Relaxed structures: Pnma YAlO3(001) on Pnma CaMnO3(001)

1 cell of YAlO3(001) on 1 of CaMnO3(001), with [100] along [100]; the film is strained by +0.7% and −0.5% in the plane and +0.0% along its normal. The learned potential PET-MAD placed the film on the substrate, for up to three pairs of terminations. DFT then relaxed up to 6 Å on each side of the interface, with the rest of the substrate held and the rest of the film rigid, and the same atoms of each slab alone.

The interface (14 Al, 18 Ca, 18 Mn, 96 O and 14 Y atoms), relaxed in r2SCAN+rVV10:
160
Lattice="5.2808 0 0 0 7.4096 0 0 0 56" pbc="T T F"
O 1.49 0.098 7.504
O 1.49 3.605 7.504
O 5.051 5.556 8.047
Ca 2.618 5.559 8.073
Ca 2.661 1.854 8.367
Mn 0.128 3.765 8.596
Mn 0.128 7.349 8.595
O 5.01 1.853 8.692
O 3.71 3.954 9.511
O 3.711 7.16 9.512
O 1.038 3.953 10.152
O 1.036 7.162 10.152
O 2.523 1.852 10.725
Ca 0.145 1.852 11.139
Mn 2.628 3.712 11.105
Ca 5.034 5.558 11.142
Mn 2.628 7.403 11.104
O 2.716 5.558 11.486
O 4.136 0.265 12.225
O 4.136 3.439 12.225
O 1.516 0.255 12.658
O 1.517 3.449 12.658
O 0.052 5.557 13.4
Ca 2.849 1.852 13.713
Mn 0 0 13.752
Mn 0 3.705 13.752
Ca 2.431 5.557 13.79
O 5.229 1.852 14.104
O 3.751 3.966 14.85
O 3.751 7.148 14.85
O 1.11 3.966 15.275
O 1.11 7.148 15.275
O 2.588 1.852 16.022
Ca 5.072 5.557 16.335
Mn 2.64 0 16.373
Ca 0.209 1.852 16.412
Mn 2.64 3.705 16.373
O 2.692 5.557 16.726
O 4.17 0.262 17.472
O 4.17 3.443 17.472
O 1.53 0.262 17.897
O 1.53 3.443 17.897
O 0.052 5.557 18.643
Mn 0 0 18.995
Ca 2.849 1.852 18.957
Mn 0 3.705 18.995
Ca 2.431 5.557 19.034
O 5.229 1.852 19.347
O 3.751 3.966 20.094
O 3.751 7.148 20.094
O 1.11 3.966 20.518
O 1.11 7.148 20.518
O 2.588 1.852 21.265
Mn 2.64 0 21.617
Mn 2.64 3.705 21.617
Ca 5.072 5.557 21.578
Ca 0.209 1.852 21.655
O 2.692 5.557 21.969
O 4.17 0.262 22.715
O 4.17 3.443 22.715
O 1.53 0.262 23.14
O 1.53 3.443 23.14
O 0.052 5.557 23.887
Mn 0 0 24.238
Ca 2.849 1.852 24.2
Mn 0 3.705 24.238
Ca 2.431 5.557 24.277
O 5.229 1.852 24.59
O 3.752 3.963 25.339
O 3.753 7.15 25.339
O 1.111 3.967 25.759
O 1.111 7.147 25.759
O 2.58 1.852 26.506
Ca 5.068 5.557 26.796
Mn 2.636 0.005 26.865
Ca 0.204 1.852 26.893
Mn 2.636 3.699 26.865
O 2.702 5.557 27.207
O 4.162 0.275 27.966
O 4.162 3.428 27.966
O 1.527 0.269 28.383
O 1.527 3.434 28.383
O 0.078 5.556 29.095
Ca 2.842 1.852 29.439
Mn 5.26 3.728 29.481
Ca 2.433 5.556 29.498
Mn 5.26 7.384 29.481
O 5.21 1.851 29.9
O 3.796 4.025 30.596
O 3.796 7.088 30.596
O 1.084 3.98 31.012
O 1.084 7.132 31.012
O 2.547 1.852 31.722
Y 5.035 5.556 32.029
Al 2.668 0.022 32.089
Y 0.278 1.851 32.147
Al 2.668 3.681 32.089
O 2.743 5.556 32.481
O 4.202 0.312 33.165
O 4.202 3.391 33.165
O 1.555 0.303 33.603
O 1.554 3.399 33.603
O 0.111 5.556 34.248
Y 2.913 1.851 34.604
Al 0.009 3.707 34.679
Y 2.384 5.556 34.724
Al 0.009 7.405 34.679
O 5.185 1.851 35.096
O 3.742 4.029 35.743
O 3.742 7.083 35.742
O 1.103 4.031 36.189
O 1.103 7.081 36.188
O 2.539 1.851 36.826
Y 5.022 5.556 37.195
Y 0.275 1.851 37.319
Al 2.648 3.704 37.258
Al 2.649 7.408 37.256
O 2.758 5.556 37.688
O 4.194 0.328 38.326
O 4.193 3.374 38.326
O 1.554 0.328 38.772
O 1.553 3.374 38.773
O 0.118 5.556 39.41
Al 0.008 0 39.841
Y 2.915 1.851 39.779
Al 0.008 3.703 39.841
Y 2.382 5.556 39.903
O 5.179 1.851 40.272
O 3.743 4.033 40.91
O 3.744 7.079 40.911
O 1.103 4.032 41.357
O 1.104 7.079 41.355
O 2.539 1.851 41.994
Al 2.648 3.704 42.426
Y 5.022 5.556 42.363
Al 2.649 7.408 42.424
Y 0.275 1.851 42.487
O 2.758 5.556 42.856
O 4.204 0.331 43.468
O 4.204 3.371 43.468
O 1.548 0.338 43.936
O 1.548 3.363 43.937
O 0.14 5.556 44.586
Al 0.017 0.001 45.01
Y 2.892 1.851 44.956
Al 0.016 3.701 45.009
Y 2.364 5.556 45.097
O 5.15 1.851 45.442
O 3.722 3.98 45.97
O 3.722 7.13 45.971
O 1.129 3.981 46.567
O 1.131 7.13 46.564
O 2.44 1.851 47.442
Al 2.797 3.751 47.519
Al 2.797 7.361 47.519
Y 0.1 1.855 47.656
Y 5.061 5.558 47.687
O 2.665 5.556 47.935
O 4.349 0.128 48.49
O 4.348 3.577 48.49

The strained slab of Pnma YAlO3(001) alone (14 Al, 42 O and 14 Y atoms), relaxed in r2SCAN+rVV10:
70
Lattice="5.2808 0 0 0 7.4096 0 0 0 30.72" pbc="T T F"
O 0.954 3.832 6.712
O 0.954 7.281 6.712
O 2.636 1.852 7.253
Y 0.226 1.851 7.489
Y 5.197 5.556 7.537
Al 2.496 0.048 7.685
Al 2.496 3.656 7.685
O 2.849 5.556 7.768
O 4.168 0.277 8.625
O 4.168 3.426 8.626
O 1.575 0.277 9.229
O 1.575 3.426 9.23
O 0.14 5.556 9.752
Y 2.932 1.852 10.116
Al 5.28 3.705 10.187
Y 2.399 5.556 10.248
Al 5.28 7.407 10.187
O 5.16 1.851 10.604
O 3.745 4.037 11.255
O 3.745 7.075 11.254
O 1.092 4.037 11.724
O 1.093 7.075 11.723
O 2.536 1.852 12.345
Y 5.02 5.556 12.714
Y 0.272 1.851 12.839
Al 2.645 3.704 12.777
Al 2.647 7.409 12.776
O 2.756 5.556 13.208
O 4.192 0.328 13.845
O 4.191 3.375 13.846
O 1.551 0.328 14.291
O 1.55 3.374 14.292
O 0.116 5.556 14.929
Y 2.913 1.851 15.298
Al 0.006 0 15.36
Al 0.005 3.703 15.36
Y 2.379 5.556 15.423
O 5.176 1.851 15.792
O 3.741 4.033 16.429
O 3.741 7.079 16.43
O 1.1 4.033 16.876
O 1.101 7.08 16.874
O 2.536 1.852 17.513
Al 2.645 3.704 17.945
Y 5.02 5.556 17.882
Al 2.647 7.409 17.944
Y 0.272 1.851 18.007
O 2.756 5.556 18.376
O 4.202 0.331 18.988
O 4.201 3.371 18.988
O 1.546 0.338 19.456
O 1.546 3.363 19.457
O 0.138 5.556 20.106
Al 0.015 0.001 20.529
Y 2.889 1.851 20.475
Al 0.014 3.701 20.529
Y 2.362 5.556 20.616
O 5.148 1.851 20.961
O 3.719 3.98 21.489
O 3.72 7.13 21.49
O 1.127 3.981 22.086
O 1.129 7.13 22.084
O 2.438 1.851 22.961
Al 2.794 3.751 23.038
Al 2.795 7.361 23.038
Y 0.098 1.855 23.175
Y 5.059 5.559 23.207
O 2.662 5.556 23.455
O 4.347 0.128 24.01
O 4.346 3.577 24.009

The interface (14 Al, 18 Ca, 18 Mn, 96 O and 14 Y atoms), relaxed in r2SCAN+rVV10:
160
Lattice="5.2808 0 0 0 7.4096 0 0 0 56" pbc="T T F"
O 1.49 0.098 7.415
O 1.49 3.605 7.415
Ca 2.618 5.559 7.984
O 5.051 5.556 7.958
Ca 2.661 1.854 8.278
Mn 0.128 3.765 8.507
Mn 0.128 7.349 8.507
O 5.01 1.853 8.603
O 3.71 3.954 9.422
O 3.711 7.16 9.423
O 1.038 3.953 10.063
O 1.036 7.162 10.063
O 2.523 1.852 10.636
Mn 2.628 3.712 11.016
Mn 2.628 7.403 11.015
Ca 0.145 1.852 11.05
Ca 5.034 5.558 11.053
O 2.716 5.558 11.398
O 4.136 0.265 12.136
O 4.136 3.439 12.136
O 1.516 0.255 12.569
O 1.517 3.449 12.569
O 0.052 5.557 13.311
Ca 2.849 1.852 13.624
Mn 0 0 13.663
Mn 0 3.705 13.663
Ca 2.431 5.557 13.701
O 5.229 1.852 14.015
O 3.751 3.966 14.761
O 3.751 7.148 14.761
O 1.11 3.966 15.186
O 1.11 7.148 15.186
O 2.588 1.852 15.933
Ca 5.072 5.557 16.246
Mn 2.64 0 16.285
Ca 0.209 1.852 16.323
Mn 2.64 3.705 16.285
O 2.692 5.557 16.636
O 4.17 0.262 17.383
O 4.17 3.443 17.383
O 1.53 0.262 17.808
O 1.53 3.443 17.808
O 0.052 5.557 18.554
Mn 0 0 18.906
Ca 2.849 1.852 18.868
Mn 0 3.705 18.906
Ca 2.431 5.557 18.945
O 5.229 1.852 19.258
O 3.751 3.966 20.005
O 3.751 7.148 20.005
O 1.11 3.966 20.429
O 1.11 7.148 20.429
O 2.588 1.852 21.176
Mn 2.64 0 21.528
Mn 2.64 3.705 21.528
Ca 5.072 5.557 21.489
Ca 0.209 1.852 21.566
O 2.692 5.557 21.88
O 4.17 0.262 22.626
O 4.17 3.443 22.626
O 1.53 0.262 23.051
O 1.53 3.443 23.051
O 0.052 5.557 23.798
Mn 0 0 24.149
Ca 2.849 1.852 24.111
Mn 0 3.705 24.149
Ca 2.431 5.557 24.188
O 5.229 1.852 24.502
O 3.7 3.828 25.198
O 3.7 7.286 25.198
O 1.08 3.951 25.682
O 1.08 7.163 25.682
O 2.488 1.852 26.683
Ca 0.062 1.852 26.789
Mn 2.638 3.744 26.753
Mn 2.638 7.37 26.753
O 2.835 5.557 26.892
Ca 5.262 5.557 26.941
O 4.16 0.094 27.876
O 4.16 3.61 27.875
O 1.518 3.872 28.313
O 1.518 7.24 28.313
O 0.223 1.852 29.205
Ca 2.603 1.851 29.213
Mn 5.266 0.049 29.442
Mn 5.266 3.654 29.442
Ca 2.739 5.556 29.375
O 5.128 5.556 29.668
O 3.777 0.328 30.524
O 3.777 3.375 30.524
O 1.045 0.173 30.988
O 1.045 3.53 30.988
O 2.566 5.556 31.662
Y 5.039 1.851 31.951
Al 2.662 3.724 32.028
Al 2.662 7.388 32.028
Y 0.266 5.556 32.063
O 2.719 1.851 32.407
O 4.197 4.009 33.095
O 4.197 7.103 33.095
O 1.55 4.014 33.541
O 1.55 7.098 33.541
O 0.108 1.851 34.173
Y 2.908 5.556 34.536
Al 0.004 0.002 34.609
Al 0.004 3.7 34.609
Y 2.379 1.851 34.657
O 5.176 5.556 35.027
O 3.737 0.325 35.675
O 3.737 3.377 35.674
O 1.097 0.327 36.12
O 1.097 3.375 36.12
O 2.532 5.556 36.757
Y 5.016 1.851 37.126
Al 2.643 3.703 37.188
Al 2.642 7.408 37.19
Y 0.269 5.556 37.251
O 2.752 1.851 37.62
O 4.188 4.032 38.258
O 4.187 7.079 38.258
O 1.547 4.033 38.703
O 1.546 7.079 38.704
O 0.112 1.851 39.341
Y 2.909 5.556 39.711
Y 2.375 1.851 39.835
Al 0.002 3.704 39.773
Al 0.001 7.407 39.773
O 5.172 5.556 40.204
O 3.737 0.328 40.842
O 3.737 3.374 40.842
O 1.096 0.327 41.289
O 1.098 3.374 41.286
O 2.532 5.556 41.925
Y 5.016 1.851 42.294
Al 2.643 3.703 42.356
Y 0.269 5.556 42.419
Al 2.642 7.408 42.358
O 2.752 1.851 42.788
O 4.201 4.046 43.405
O 4.151 7.084 43.47
O 1.52 7.04 43.809
O 1.569 4.019 43.908
O 0.091 1.877 44.489
Al 0.008 0.005 44.931
Al 0.01 3.695 44.938
Y 2.886 5.568 44.949
Y 2.442 1.841 45.003
O 5.205 5.539 45.382
O 3.725 3.441 45.938
O 3.831 0.229 46.18
O 1.209 0.426 46.204
O 1.141 3.39 46.637
O 2.541 5.566 47.385
Al 2.295 0.044 47.55
Al 2.83 3.581 47.517
Y 0.097 5.416 47.61
Y 5.096 1.723 47.668
O 2.782 1.747 47.981
O 4.333 3.771 48.509
O 0.736 7.289 48.581

The strained slab of Pnma YAlO3(001) alone (14 Al, 42 O and 14 Y atoms), relaxed in r2SCAN+rVV10:
70
Lattice="5.2808 0 0 0 7.4096 0 0 0 30.72" pbc="T T F"
O 0.949 0.126 6.632
O 0.949 3.576 6.632
O 2.632 5.556 7.173
Y 0.221 5.556 7.409
Y 5.192 1.851 7.457
Al 2.491 3.752 7.605
Al 2.491 7.36 7.605
O 2.844 1.851 7.688
O 4.162 3.982 8.545
O 4.162 7.13 8.546
O 1.569 3.982 9.149
O 1.57 7.13 9.15
O 0.135 1.851 9.672
Y 2.927 5.556 10.036
Al 5.275 0 10.107
Al 5.275 3.702 10.107
Y 2.394 1.851 10.167
O 5.154 5.556 10.524
O 3.74 0.332 11.175
O 3.74 3.37 11.174
O 1.088 0.332 11.643
O 1.088 3.37 11.643
O 2.531 5.556 12.265
Y 5.015 1.851 12.634
Al 2.642 3.704 12.695
Al 2.641 7.409 12.697
Y 0.268 5.556 12.758
O 2.751 1.851 13.128
O 4.187 4.032 13.765
O 4.186 7.079 13.765
O 1.546 4.033 14.211
O 1.546 7.079 14.212
O 0.111 1.851 14.849
Y 2.908 5.556 15.218
Y 2.374 1.851 15.342
Al 0.001 3.704 15.28
Al 0.001 7.408 15.28
O 5.172 5.556 15.712
O 3.736 0.328 16.349
O 3.736 3.374 16.35
O 1.095 0.328 16.796
O 1.097 3.375 16.794
O 2.531 5.556 17.433
Y 5.015 1.851 17.802
Al 2.642 3.704 17.863
Y 0.268 5.556 17.927
Al 2.641 7.409 17.865
O 2.751 1.851 18.296
O 4.2 4.046 18.912
O 4.15 7.084 18.978
O 1.519 7.04 19.317
O 1.568 4.019 19.415
O 0.09 1.877 19.996
Al 0.007 0.005 20.439
Al 0.009 3.695 20.445
Y 2.441 1.841 20.51
Y 2.885 5.569 20.457
O 5.204 5.539 20.889
O 3.724 3.442 21.446
O 3.83 0.23 21.687
O 1.208 0.427 21.712
O 1.14 3.39 22.144
O 2.54 5.566 22.893
Al 2.829 3.581 23.024
Al 2.294 0.045 23.057
Y 0.096 5.416 23.118
Y 5.095 1.723 23.175
O 2.781 1.747 23.489
O 4.332 3.772 24.017
O 0.735 7.289 24.088
